Relaxed structures from a DFT study of an O vacancy holding one H in amorphous In-Ga oxide (In:Ga = 1:1)

They can include metastable forms and reference structures, such as a clean host or a free molecule. Learned potentials proposed many of the starting structures, and made any amorphous part.

A periodic cell (Ga36HIn36O107, charge +1), relaxed in r2SCAN:
180
Lattice="13.2056 0 0 0 13.2056 0 0 0 13.2056" pbc="T T T"
O 12.172 3.099 0.017
Ga 1.781 6.526 0.222
In 10.499 4.563 0.481
O 6.348 8.41 0.513
In 0.996 3.276 0.602
Ga 12.593 8.946 0.642
O 4.452 3.238 0.803
O 7.208 3.338 0.751
O 9.102 6.331 0.8
Ga 5.869 4.558 0.889
In 6.515 12.736 0.986
O 9.706 2.441 1.07
O 11.846 10.907 1.295
O 1.39 5.138 1.426
O 1.61 12.059 1.401
O 4.51 0.121 1.497
O 2.798 7.38 1.495
In 11.464 1.422 1.551
Ga 7.479 9.427 1.584
O 9.29 9.172 1.699
O 7.734 11.238 1.679
O 2.125 1.831 1.796
O 0.729 9.488 1.853
Ga 3.974 1.859 1.98
Ga 9.964 7.456 1.999
In 4.894 7.943 1.991
O 11.73 7.992 2.012
O 5.378 5.856 2.096
O 3.759 9.839 2.139
In 9.778 11.149 2.267
O 12.926 2.743 2.443
O 10.792 5.167 2.43
Ga 0.164 11.463 2.387
In 8.151 2.472 2.512
O 10.205 13.19 2.491
In 3.554 11.809 2.578
O 6.977 0.8 2.687
Ga 2.297 8.8 2.762
O 12.854 0.083 2.953
Ga 0.891 1.449 3.147
O 6.553 8.855 3.054
In 2.372 5.848 3.25
O 7.224 4.254 3.287
Ga 12.707 8.733 3.404
In 12.184 4.327 3.694
O 9.289 7.177 3.699
O 4.506 1.948 3.76
Ga 5.722 5.201 3.823
O 0.936 7.582 3.757
O 3.651 7.616 3.796
In 9.039 5.109 3.86
O 12.901 10.553 3.904
O 9.617 3.057 3.955
O 3.925 4.662 4.061
H 2.146 9.875 4.147
O 2.254 12.396 4.136
Ga 5.88 0.714 4.175
O 10.264 11.05 4.437
O 5.015 12.259 4.351
In 11.14 13.017 4.369
O 0.883 4.913 4.563
O 1.625 1.896 4.743
Ga 7.13 8.344 4.683
O 6.427 6.628 4.817
O 11.748 8.547 5.026
O 12.085 2.73 5.109
O 11.522 5.805 5.169
Ga 4.111 3.241 5.275
O 7.609 11.767 5.289
Ga 2.644 0.512 5.423
Ga 10.114 7.575 5.369
Ga 1.859 10.981 5.442
Ga 10.296 2.437 5.542
O 8.655 8.896 5.54
In 0.174 6.769 5.614
Ga 12.05 10.451 5.643
Ga 5.861 11.181 5.626
O 9.717 0.686 5.65
O 6.787 1.286 5.691
In 4.077 8.165 5.731
O 5.847 9.317 5.714
O 5.812 3.886 5.79
O 12.392 12.363 5.839
O 8.905 5.523 5.874
Ga 9.08 10.656 5.872
In 0.748 3.349 6.083
O 3.833 1.605 6.288
Ga 8.085 0.117 6.407
O 2.28 7.047 6.38
O 3.199 10.077 6.48
O 0.525 10.153 6.465
O 2.918 3.957 6.726
In 6.931 5.674 6.651
O 2.071 12.513 6.71
Ga 6.65 2.699 7.074
In 10.677 5.148 7.082
O 4.845 6.569 7.061
O 10.744 10.339 7.072
O 10.111 3.115 7.195
O 10.379 7.324 7.165
Ga 3.207 5.714 7.383
O 5.558 11.724 7.388
O 12.919 4.701 7.54
O -0.001 7.659 7.531
O 8.654 11.732 7.513
O 0.513 1.876 7.557
In 13.041 13.144 7.598
In 1.729 8.889 7.663
O 7.836 1.271 8.01
Ga 3.477 2.271 8.043
O 7.421 7.213 8.019
O 7.358 4.192 8.05
In 3.571 11.827 8.107
O 11.022 0.087 8.435
O 5.264 2.652 8.375
In 11.435 8.624 8.404
O 3.57 8.515 8.649
Ga 10.299 11.605 8.568
In 5.572 7.922 8.679
In 9.757 1.797 8.807
In 7.034 11.284 8.892
O 3.568 0.557 8.992
O 10.181 5.67 9.032
In 0.405 6.167 9.021
In 13.103 3.153 9.129
O 2.485 5.75 9.063
Ga 8.877 7.001 9.088
O 0.86 12.36 9.231
O 2.299 2.873 9.368
O 9.659 8.575 9.549
O 11.573 10.557 9.638
O 1.194 9.508 9.703
In 6.046 1.39 9.8
O 11.036 3.234 9.798
O 6.261 9.585 9.757
In 6.567 4.646 9.966
O 5.476 6.385 10.031
O 12.399 7.515 9.979
Ga 0.128 10.947 10.133
O 3.658 11.162 10.118
O 8.936 11.455 10.068
In 1.829 0.901 10.188
O 6.345 12.651 10.267
O 13.104 1.528 10.475
O 0.478 4.671 10.48
In 3.071 9.218 10.515
O 7.266 2.836 10.638
Ga 2.379 4.436 10.593
Ga 10.124 4.87 10.647
O 8.3 5.936 10.699
O 9.7 1.054 10.946
O 4.359 4.222 10.992
In 9.825 9.734 11.236
In 4.462 12.526 11.48
Ga 8.861 12.697 11.475
O 4.885 1.364 11.624
In 11.468 2.091 11.563
Ga 4.494 6.274 11.581
Ga 12.105 7.267 11.718
O 4.346 8.26 11.775
O 2.684 5.992 11.922
In 6.074 9.553 11.881
O 2.437 13.186 11.95
O 9.686 3.677 11.976
O 11.123 5.777 11.983
O 8.094 8.916 12.001
O 0.096 11.281 11.996
O 2.186 3.047 12.11
Ga 4.029 2.853 12.209
In 8.191 2.346 12.434
O 11.398 8.887 12.398
In 7.774 6.911 12.539
O 10 11.56 12.461
O 5.99 5.715 12.628
O 7.771 0.311 12.717
O 5.521 11.342 12.815
O 0.331 7.539 12.904
Ga 11.724 11.791 12.873
Ga 1.089 12.641 12.971
O 12.475 0.281 13.167

A periodic cell (Ga36HIn36O107, charge +1), relaxed in HSE06:
180
Lattice="13.2056 0 0 0 13.2056 0 0 0 13.2056" pbc="T T T"
O 12.512 0.251 0.01
O 12.173 3.093 0.04
Ga 1.772 6.531 0.23
In 10.503 4.571 0.493
O 6.318 8.447 0.523
In 0.985 3.272 0.636
O 7.212 3.38 0.746
Ga 12.563 8.946 0.651
O 4.451 3.214 0.819
O 9.111 6.335 0.818
Ga 5.836 4.56 0.88
In 6.519 12.753 0.953
O 9.699 2.444 1.092
O 11.851 10.877 1.28
O 1.404 5.133 1.437
O 1.624 12.027 1.415
O 4.521 0.103 1.518
In 11.462 1.418 1.532
O 2.792 7.377 1.503
Ga 7.447 9.45 1.596
O 9.259 9.189 1.698
O 7.719 11.256 1.674
O 2.119 1.827 1.818
O 0.715 9.468 1.859
Ga 3.968 1.837 1.996
Ga 9.934 7.481 2.006
In 4.889 7.934 2.003
O 11.701 8.001 2.022
O 5.364 5.849 2.106
O 3.762 9.826 2.156
In 9.763 11.148 2.263
Ga 0.165 11.435 2.384
In 8.135 2.505 2.507
O 12.909 2.718 2.461
O 10.795 5.131 2.452
O 10.25 13.16 2.469
In 3.572 11.79 2.592
O 6.973 0.83 2.655
Ga 2.288 8.794 2.757
O 12.87 0.049 2.973
O 6.567 8.814 3.061
Ga 0.879 1.43 3.156
O 7.233 4.275 3.305
In 2.376 5.845 3.258
Ga 12.693 8.716 3.413
In 12.194 4.34 3.702
O 9.299 7.165 3.702
O 4.504 1.929 3.771
Ga 5.716 5.201 3.819
O 0.923 7.569 3.761
O 3.642 7.604 3.802
In 9.037 5.114 3.89
O 12.856 10.534 3.891
O 9.567 3.071 3.982
O 3.926 4.652 4.069
H 2.114 9.876 4.128
Ga 5.892 0.698 4.154
O 2.296 12.377 4.157
O 5.058 12.233 4.323
O 10.241 11.033 4.415
In 11.158 12.958 4.352
O 0.872 4.918 4.567
Ga 7.144 8.326 4.696
O 1.592 1.867 4.76
O 6.434 6.609 4.828
O 11.749 8.526 5.049
O 12.078 2.788 5.118
O 11.527 5.832 5.228
Ga 4.121 3.234 5.287
O 7.631 11.742 5.304
Ga 2.637 0.505 5.435
Ga 10.126 7.517 5.389
Ga 10.302 2.412 5.516
Ga 1.902 10.968 5.457
O 9.745 0.66 5.608
In 0.192 6.783 5.623
O 8.67 8.859 5.568
Ga 5.879 11.166 5.617
O 6.794 1.251 5.676
In 4.096 8.148 5.727
O 5.856 9.306 5.692
Ga 12.08 10.437 5.652
O 5.823 3.858 5.794
O 12.407 12.352 5.845
O 8.95 5.634 5.902
Ga 9.098 10.627 5.874
In 0.753 3.35 6.081
O 3.807 1.612 6.296
Ga 8.113 0.105 6.39
O 2.283 7.037 6.383
O 3.218 10.024 6.454
O 0.553 10.136 6.454
In 6.915 5.648 6.643
O 2.915 3.961 6.727
O 2.123 12.482 6.72
Ga 6.657 2.654 7.073
In 10.717 5.089 7.107
O 4.847 6.57 7.067
O 10.765 10.351 7.061
O 10.096 3.101 7.158
O 10.402 7.391 7.234
Ga 3.21 5.713 7.39
O 5.558 11.7 7.376
O 0.465 1.892 7.548
O 12.917 4.712 7.549
O 0.025 7.67 7.544
O 8.654 11.705 7.525
In 1.768 8.884 7.648
In 12.994 13.168 7.603
O 7.879 1.271 7.968
O 7.358 4.171 8.016
O 7.4 7.206 7.992
Ga 3.473 2.271 8.057
In 3.609 11.876 8.118
O 10.994 0.09 8.413
O 5.268 2.607 8.359
In 11.561 8.72 8.438
Ga 9.078 7.191 8.642
Ga 10.286 11.606 8.572
In 5.577 7.905 8.72
O 3.58 8.492 8.652
In 9.766 1.809 8.794
In 7.025 11.307 8.897
O 3.53 0.575 9.015
O 10.036 5.644 8.991
In 0.421 6.169 9.023
In 13.09 3.162 9.125
O 2.477 5.746 9.061
O 0.829 12.418 9.225
O 2.279 2.872 9.367
O 9.717 8.653 9.501
O 11.617 10.603 9.606
O 11.015 3.271 9.744
O 1.199 9.532 9.677
O 6.268 9.595 9.748
In 6.006 1.442 9.86
In 6.734 4.707 9.946
O 5.488 6.329 10.015
O 12.395 7.486 9.978
Ga 0.161 10.987 10.13
O 3.634 11.166 10.097
O 8.927 11.473 10.087
In 1.796 0.921 10.205
O 6.258 12.684 10.198
O 13.078 1.563 10.486
O 0.472 4.671 10.466
In 3.071 9.226 10.489
Ga 2.359 4.431 10.605
O 7.25 2.854 10.664
Ga 10.02 4.959 10.675
O 9.732 1.073 10.933
O 8.292 5.804 10.885
O 4.285 4.225 11.033
In 9.779 9.718 11.25
In 11.449 2.198 11.533
In 4.441 12.526 11.455
Ga 8.92 12.725 11.483
O 4.845 1.365 11.649
Ga 4.476 6.233 11.553
Ga 12.097 7.267 11.722
O 4.356 8.256 11.709
O 2.655 6.024 11.917
In 6.064 9.546 11.872
O 2.421 13.173 11.936
O 9.75 3.644 11.979
O 11.108 5.786 11.987
O 8.068 8.881 11.993
O 0.113 11.287 11.989
O 2.145 3.035 12.142
Ga 3.984 2.852 12.234
In 8.201 2.377 12.445
O 11.386 8.89 12.378
O 10.029 11.557 12.442
In 7.751 6.893 12.578
O 7.778 0.335 12.685
O 5.929 5.759 12.669
O 5.537 11.362 12.766
O 0.299 7.528 12.929
Ga 11.748 11.785 12.873
Ga 1.102 12.631 12.995
